Relaxed surfaces of PAgIn2N4 (Pmn21)

Miller indices refer to the conventional cell with roughly a = 6.9 Å, b = 5.7 Å, c = 5.5 Å. A slab's termination, or an adsorbate's site, needn't be the most stable one. Unless it was free, the lattice is the bulk crystal's, which may come from another functional.

A (110) slab with O added as an adsorbate (4 Ag, 8 In, 16 N, 1 O and 4 P atoms), relaxed in r2SCAN with the first 17 atoms held:
33
Lattice="5.4716 0 0 0 8.923 0 0 0 22.4307" pbc="T T F"
Ag 5.169 7.916 6.1
N 3.173 8.677 6.223
N 0.711 6.084 6.604
In 2.664 6.713 6.723
In 5.408 2.337 7.218
N 3.353 2.196 7.293
P 2.788 0.661 7.509
N 1.14 0.736 7.7
N 3.886 5.391 7.833
P 0.059 5.511 7.974
N 0.652 3.985 8.303
In 2.762 3.773 8.601
N 3.373 0.027 8.969
In 0.027 8.544 9.158
N 0.459 6.445 9.314
Ag 2.77 6.766 9.646
Ag 0.034 2.83 10.285
N 3.195 3.03 10.694
In 2.747 0.878 10.856
N 0.587 0.623 10.984
N 3.376 5.629 11.411
In 0.037 5.955 11.351
P 2.759 4.166 11.791
N 1.136 4.26 11.994
N 3.88 8.735 12.41
P 0.087 0.004 12.491
N 0.746 7.437 12.724
In 2.803 6.921 13.063
In 5.411 2.982 13.178
N 3.419 3.845 13.332
N 0.493 1.058 13.684
Ag 2.693 1.398 13.758
O 3.162 4.993 14.166

A (110) slab with O added as an adsorbate (4 Ag, 8 In, 16 N, 1 O and 4 P atoms), relaxed in r2SCAN with the first 17 atoms held:
33
Lattice="5.4716 0 0 0 8.923 0 0 0 22.4307" pbc="T T F"
Ag 5.169 7.916 6.1
N 3.173 8.677 6.223
N 0.711 6.084 6.604
In 2.664 6.713 6.723
In 5.408 2.337 7.218
N 3.353 2.196 7.293
P 2.788 0.661 7.509
N 1.14 0.736 7.7
N 3.886 5.391 7.833
P 0.059 5.511 7.974
N 0.652 3.985 8.303
In 2.762 3.773 8.601
N 3.373 0.027 8.969
In 0.027 8.544 9.158
N 0.459 6.445 9.314
Ag 2.77 6.766 9.646
Ag 0.034 2.83 10.285
N 3.146 3.193 10.634
In 2.802 1.055 10.764
N 0.675 0.726 10.887
In 5.457 5.878 11.354
N 3.388 5.549 11.908
P 2.702 4.037 12.011
N 1.062 4.213 12.127
N 3.95 8.891 12.201
P 0.125 0.031 12.317
N 0.736 7.474 12.478
In 2.759 7.215 13.114
In 5.285 2.916 13.177
N 3.211 3.186 13.329
N 0.523 1.014 13.606
Ag 2.661 1.193 13.951
O 2.656 8.335 14.804

A (110) slab with O added as an adsorbate (4 Ag, 8 In, 16 N, 1 O and 4 P atoms), relaxed in r2SCAN with the first 17 atoms held:
33
Lattice="5.4716 0 0 0 8.923 0 0 0 22.4307" pbc="T T F"
Ag 5.169 7.916 6.1
N 3.173 8.677 6.223
N 0.711 6.084 6.604
In 2.664 6.713 6.723
In 5.408 2.337 7.218
N 3.353 2.196 7.293
P 2.788 0.661 7.509
N 1.14 0.736 7.7
N 3.886 5.391 7.833
P 0.059 5.511 7.974
N 0.652 3.985 8.303
In 2.762 3.773 8.601
N 3.373 0.027 8.969
In 0.027 8.544 9.158
N 0.459 6.445 9.314
Ag 2.77 6.766 9.646
Ag 0.034 2.83 10.285
N 3.227 3.204 10.632
In 2.771 1.096 10.744
N 0.653 0.684 10.967
In 5.462 5.707 11.302
N 3.343 5.69 11.7
P 2.849 4.13 11.995
N 3.863 8.868 12.136
N 1.202 4.161 12.182
P 5.464 8.804 12.29
N 0.587 7.329 12.449
In 2.605 7.382 12.891
In 0.079 2.743 13.23
N 3.62 3.581 13.327
N 0.345 0.644 13.759
Ag 2.787 1.858 14.061
O 1.629 0.162 14.311

A (110) slab with O added as an adsorbate (4 Ag, 8 In, 16 N, 1 O and 4 P atoms), relaxed in r2SCAN with the first 17 atoms held:
33
Lattice="5.4716 0 0 0 8.923 0 0 0 22.4307" pbc="T T F"
Ag 5.169 7.916 6.1
N 3.173 8.677 6.223
N 0.711 6.084 6.604
In 2.664 6.713 6.723
In 5.408 2.337 7.218
N 3.353 2.196 7.293
P 2.788 0.661 7.509
N 1.14 0.736 7.7
N 3.886 5.391 7.833
P 0.059 5.511 7.974
N 0.652 3.985 8.303
In 2.762 3.773 8.601
N 3.373 0.027 8.969
In 0.027 8.544 9.158
N 0.459 6.445 9.314
Ag 2.77 6.766 9.646
Ag 0.034 2.83 10.285
N 3.165 3.184 10.622
In 2.796 1.09 10.758
N 0.693 0.639 10.939
In 5.461 5.805 11.317
N 3.348 5.609 11.689
P 2.741 4.069 11.997
N 1.087 4.18 12.114
N 3.915 8.835 12.157
P 0.066 8.894 12.315
N 0.617 7.39 12.616
In 2.684 7.269 12.796
N 3.303 3.408 13.341
In 5.324 3.058 13.398
N 0.561 1.037 13.523
Ag 2.741 1.189 13.999
O 5.077 1.266 14.657

A (110) slab with O added as an adsorbate (4 Ag, 8 In, 16 N, 1 O and 4 P atoms), relaxed in r2SCAN with the first 17 atoms held:
33
Lattice="5.4716 0 0 0 8.923 0 0 0 22.4307" pbc="T T F"
Ag 5.169 7.916 6.1
N 3.173 8.677 6.223
N 0.711 6.084 6.604
In 2.664 6.713 6.723
In 5.408 2.337 7.218
N 3.353 2.196 7.293
P 2.788 0.661 7.509
N 1.14 0.736 7.7
N 3.886 5.391 7.833
P 0.059 5.511 7.974
N 0.652 3.985 8.303
In 2.762 3.773 8.601
N 3.373 0.027 8.969
In 0.027 8.544 9.158
N 0.459 6.445 9.314
Ag 2.77 6.766 9.646
Ag 0.034 2.83 10.285
N 3.186 3.133 10.627
In 2.764 1.021 10.803
N 0.639 0.64 10.952
In 0.005 5.849 11.315
N 3.369 5.617 11.59
P 2.782 4.09 11.941
N 1.139 4.228 12.089
N 3.945 8.863 12.258
P 0.158 0.027 12.433
N 0.627 7.396 12.62
In 2.607 6.968 12.986
In 5.376 2.893 13.199
N 3.443 3.597 13.345
N 0.487 0.957 13.691
O 3.471 8.674 13.655
Ag 2.398 1.857 14.007

A (110) slab with S added as an adsorbate (4 Ag, 8 In, 16 N, 4 P and 1 S atoms), relaxed in r2SCAN with the first 17 atoms held:
33
Lattice="5.4716 0 0 0 8.923 0 0 0 22.4307" pbc="T T F"
Ag 5.169 7.916 6.1
N 3.173 8.677 6.223
N 0.711 6.084 6.604
In 2.664 6.713 6.723
In 5.408 2.337 7.218
N 3.353 2.196 7.293
P 2.788 0.661 7.509
N 1.14 0.736 7.7
N 3.886 5.391 7.833
P 0.059 5.511 7.974
N 0.652 3.985 8.303
In 2.762 3.773 8.601
N 3.373 0.027 8.969
In 0.027 8.544 9.158
N 0.459 6.445 9.314
Ag 2.77 6.766 9.646
Ag 0.034 2.83 10.285
N 3.193 3.06 10.666
In 2.748 0.912 10.831
N 0.59 0.654 10.971
In 0.032 5.954 11.356
N 3.373 5.639 11.476
P 2.763 4.161 11.801
N 1.137 4.252 11.996
N 3.879 8.768 12.368
P 0.081 0.018 12.465
N 0.736 7.459 12.68
In 2.788 7.012 13.095
In 5.463 2.965 13.186
N 3.433 3.701 13.301
N 0.487 1.036 13.692
Ag 2.683 1.334 13.76
S 3.087 4.899 14.57

A (110) slab with S added as an adsorbate (4 Ag, 8 In, 16 N, 4 P and 1 S atoms), relaxed in r2SCAN with the first 17 atoms held:
33
Lattice="5.4716 0 0 0 8.923 0 0 0 22.4307" pbc="T T F"
Ag 5.169 7.916 6.1
N 3.173 8.677 6.223
N 0.711 6.084 6.604
In 2.664 6.713 6.723
In 5.408 2.337 7.218
N 3.353 2.196 7.293
P 2.788 0.661 7.509
N 1.14 0.736 7.7
N 3.886 5.391 7.833
P 0.059 5.511 7.974
N 0.652 3.985 8.303
In 2.762 3.773 8.601
N 3.373 0.027 8.969
In 0.027 8.544 9.158
N 0.459 6.445 9.314
Ag 2.77 6.766 9.646
Ag 0.034 2.83 10.285
N 3.22 3.18 10.629
In 2.778 1.067 10.76
N 0.651 0.711 10.965
In 0.02 5.714 11.306
N 3.382 5.649 11.718
P 2.87 4.095 12.001
N 3.88 8.789 12.079
N 1.227 4.17 12.207
P 0.009 8.789 12.265
N 0.655 7.342 12.425
In 2.68 7.302 12.964
In 0.097 2.759 13.207
N 3.617 3.49 13.316
N 0.365 0.7 13.684
Ag 2.863 1.859 14.341
S 1.514 0.033 14.845

A (110) slab with S added as an adsorbate (4 Ag, 8 In, 16 N, 4 P and 1 S atoms), relaxed in r2SCAN with the first 17 atoms held:
33
Lattice="5.4716 0 0 0 8.923 0 0 0 22.4307" pbc="T T F"
Ag 5.169 7.916 6.1
N 3.173 8.677 6.223
N 0.711 6.084 6.604
In 2.664 6.713 6.723
In 5.408 2.337 7.218
N 3.353 2.196 7.293
P 2.788 0.661 7.509
N 1.14 0.736 7.7
N 3.886 5.391 7.833
P 0.059 5.511 7.974
N 0.652 3.985 8.303
In 2.762 3.773 8.601
N 3.373 0.027 8.969
In 0.027 8.544 9.158
N 0.459 6.445 9.314
Ag 2.77 6.766 9.646
Ag 0.034 2.83 10.285
N 3.18 3.141 10.618
In 2.871 1.022 10.794
N 0.77 0.731 11.017
In 0.027 5.771 11.341
N 4.063 8.432 11.695
N 3.428 5.471 11.896
P 2.758 3.961 12.032
N 1.103 4.103 12.149
P 0.099 8.727 12.199
N 0.864 7.344 12.506
In 2.911 7.242 13.005
In 5.303 2.777 13.142
N 3.273 3.104 13.317
N 0.041 0.683 13.668
Ag 2.31 1.267 14.101
S 4.358 8.843 14.788

A (110) slab with S added as an adsorbate (4 Ag, 8 In, 16 N, 4 P and 1 S atoms), relaxed in r2SCAN with the first 17 atoms held:
33
Lattice="5.4716 0 0 0 8.923 0 0 0 22.4307" pbc="T T F"
Ag 5.169 7.916 6.1
N 3.173 8.677 6.223
N 0.711 6.084 6.604
In 2.664 6.713 6.723
In 5.408 2.337 7.218
N 3.353 2.196 7.293
P 2.788 0.661 7.509
N 1.14 0.736 7.7
N 3.886 5.391 7.833
P 0.059 5.511 7.974
N 0.652 3.985 8.303
In 2.762 3.773 8.601
N 3.373 0.027 8.969
In 0.027 8.544 9.158
N 0.459 6.445 9.314
Ag 2.77 6.766 9.646
Ag 0.034 2.83 10.285
N 3.149 3.178 10.634
In 2.806 1.044 10.781
N 0.68 0.721 10.892
In 5.467 5.874 11.352
N 3.382 5.56 11.857
P 2.709 4.045 12.002
N 1.066 4.205 12.118
N 3.957 8.814 12.15
P 0.119 0.004 12.299
N 0.768 7.466 12.486
In 2.787 7.22 13.105
In 5.273 2.906 13.155
N 3.224 3.231 13.333
N 0.465 0.985 13.601
Ag 2.572 1.307 14.139
S 2.666 8.205 15.35

A (110) slab (4 Ag, 8 In, 16 N and 4 P atoms), relaxed in r2SCAN with the first 17 atoms held:
32
Lattice="5.4716 0 0 0 8.923 0 0 0 22.4307" pbc="T T F"
Ag 5.169 7.916 6.1
N 3.173 8.677 6.223
N 0.711 6.084 6.604
In 2.664 6.713 6.723
In 5.408 2.337 7.218
N 3.353 2.196 7.293
P 2.788 0.661 7.509
N 1.14 0.736 7.7
N 3.886 5.391 7.833
P 0.059 5.511 7.974
N 0.652 3.985 8.303
In 2.762 3.773 8.601
N 3.373 0.027 8.969
In 0.027 8.544 9.158
N 0.459 6.445 9.314
Ag 2.77 6.766 9.646
Ag 0.034 2.83 10.285
N 3.194 3.151 10.616
In 2.763 1.052 10.773
N 0.638 0.646 10.962
In 0.027 5.823 11.329
N 3.388 5.611 11.628
P 2.796 4.085 11.955
N 1.151 4.204 12.098
N 3.877 8.858 12.229
P 0.052 0.011 12.421
N 0.618 7.399 12.638
In 2.673 7.258 12.713
In 5.4 2.881 13.207
N 3.447 3.51 13.326
N 0.437 0.918 13.708
Ag 2.432 1.681 13.828

A (110) slab (4 Ag, 8 In, 16 N and 4 P atoms), relaxed in HSE06+D4 with the first 17 atoms held:
32
Lattice="5.4716 0 0 0 8.923 0 0 0 22.4307" pbc="T T F"
Ag 5.169 7.916 6.1
N 3.173 8.677 6.223
N 0.711 6.084 6.604
In 2.664 6.713 6.723
In 5.408 2.337 7.218
N 3.353 2.196 7.293
P 2.788 0.661 7.509
N 1.14 0.736 7.7
N 3.886 5.391 7.833
P 0.059 5.511 7.974
N 0.652 3.985 8.303
In 2.762 3.773 8.601
N 3.373 0.027 8.969
In 0.027 8.544 9.158
N 0.459 6.445 9.314
Ag 2.77 6.766 9.646
Ag 0.034 2.83 10.285
N 3.194 3.153 10.591
In 2.766 1.067 10.738
N 0.649 0.667 10.916
In 0.03 5.83 11.311
N 3.401 5.61 11.604
P 2.799 4.088 11.922
N 1.157 4.216 12.064
N 3.885 8.869 12.176
P 0.059 0.035 12.363
In 2.679 7.277 12.627
N 0.636 7.428 12.572
In 5.398 2.9 13.151
N 3.45 3.502 13.279
N 0.448 0.954 13.63
Ag 2.463 1.655 13.796

A (110) slab with O added as an adsorbate (4 Ag, 8 In, 16 N, 1 O and 4 P atoms), relaxed in HSE06+D4 with the first 17 atoms held:
33
Lattice="5.4716 0 0 0 8.923 0 0 0 22.4307" pbc="T T F"
Ag 5.169 7.916 6.1
N 3.173 8.677 6.223
N 0.711 6.084 6.604
In 2.664 6.713 6.723
In 5.408 2.337 7.218
N 3.353 2.196 7.293
P 2.788 0.661 7.509
N 1.14 0.736 7.7
N 3.886 5.391 7.833
P 0.059 5.511 7.974
N 0.652 3.985 8.303
In 2.762 3.773 8.601
N 3.373 0.027 8.969
In 0.027 8.544 9.158
N 0.459 6.445 9.314
Ag 2.77 6.766 9.646
Ag 0.034 2.83 10.285
N 3.196 3.026 10.666
In 2.748 0.889 10.82
N 0.6 0.636 10.944
In 0.044 5.947 11.326
N 3.395 5.617 11.369
P 2.77 4.164 11.758
N 1.148 4.263 11.962
P 0.092 0.015 12.434
N 3.887 8.739 12.355
N 0.758 7.451 12.657
In 2.806 6.929 12.974
In 5.418 2.994 13.129
N 3.445 3.86 13.282
N 0.494 1.077 13.613
Ag 2.694 1.39 13.726
O 3.217 5.022 14.089

A (110) slab with S added as an adsorbate (4 Ag, 8 In, 16 N, 4 P and 1 S atoms), relaxed in HSE06+D4 with the first 17 atoms held:
33
Lattice="5.4716 0 0 0 8.923 0 0 0 22.4307" pbc="T T F"
Ag 5.169 7.916 6.1
N 3.173 8.677 6.223
N 0.711 6.084 6.604
In 2.664 6.713 6.723
In 5.408 2.337 7.218
N 3.353 2.196 7.293
P 2.788 0.661 7.509
N 1.14 0.736 7.7
N 3.886 5.391 7.833
P 0.059 5.511 7.974
N 0.652 3.985 8.303
In 2.762 3.773 8.601
N 3.373 0.027 8.969
In 0.027 8.544 9.158
N 0.459 6.445 9.314
Ag 2.77 6.766 9.646
Ag 0.034 2.83 10.285
N 3.193 3.056 10.64
In 2.748 0.923 10.796
N 0.602 0.667 10.931
In 0.038 5.946 11.33
N 3.39 5.628 11.43
P 2.772 4.161 11.768
N 1.149 4.26 11.97
N 3.885 8.776 12.315
P 0.086 0.029 12.409
N 0.745 7.472 12.614
In 2.79 7.022 13
In 5.466 2.97 13.131
N 3.453 3.714 13.254
N 0.495 1.053 13.623
Ag 2.691 1.331 13.726
S 3.135 4.942 14.493
